Relaxed crystal structures

BaCuS3 (P21), relaxed in r2SCAN:
{"group": "P2_1", "cell": {"a": 4.96, "b": 6.355, "c": 7.919, "beta": 101.09}, "sites": [["Ba", "2a", 0.2506, 0, 0.2561], ["Cu", "2a", 0.4518, -0.0007, 0.8441], ["S", "2a", 0.0941, 0.8949, 0.6408], ["S", "2a", 0.3024, 0.506, 0.3755], ["S", "2a", 0.3055, 0.3034, 0.9428]]}

BaCuS3 (P21/c), relaxed in r2SCAN:
{"group": "P2_1/c", "cell": {"a": 10.001, "b": 6.166, "c": 8.947, "beta": 116.78}, "sites": [["Ba", "4e", 0.3256, 0.908, 0.1457], ["Cu", "4e", 0.1361, 0.2392, 0.3147], ["S", "4e", 0.3249, 0.42, 0.2796], ["S", "4e", 0.3356, 0.0842, 0.5477], ["S", "4e", 0.0097, 0.9776, 0.1288]]}

LaCuS3 (P21), relaxed in r2SCAN:
{"group": "P2_1", "cell": {"a": 4.931, "b": 6.353, "c": 7.052, "beta": 103.93}, "sites": [["La", "2a", 0.2395, 0, 0.2396], ["Cu", "2a", 0.4083, -0.0116, 0.8181], ["S", "2a", 0.0104, 0.8675, 0.6062], ["S", "2a", 0.3327, 0.5653, 0.3986], ["S", "2a", 0.3006, 0.3111, 0.9331]]}

BaCuS3 (P21), relaxed in r2SCANh:
{"group": "P2_1", "cell": {"a": 4.937, "b": 6.287, "c": 8.014, "beta": 100.83}, "sites": [["Ba", "2a", 0.2517, 0, 0.2566], ["Cu", "2a", 0.446, -0.0037, 0.8439], ["S", "2a", 0.0931, 0.8998, 0.6377], ["S", "2a", 0.3062, 0.5043, 0.3765], ["S", "2a", 0.3031, 0.3042, 0.9451]]}

BaCuS3 (P21/c), relaxed in r2SCANh:
{"group": "P2_1/c", "cell": {"a": 10.012, "b": 6.166, "c": 8.927, "beta": 116.66}, "sites": [["Ba", "4e", 0.3268, 0.9105, 0.1465], ["Cu", "4e", 0.1372, 0.2394, 0.3156], ["S", "4e", 0.3255, 0.4232, 0.2796], ["S", "4e", 0.3359, 0.0815, 0.5484], ["S", "4e", 0.0097, 0.9783, 0.1261]]}
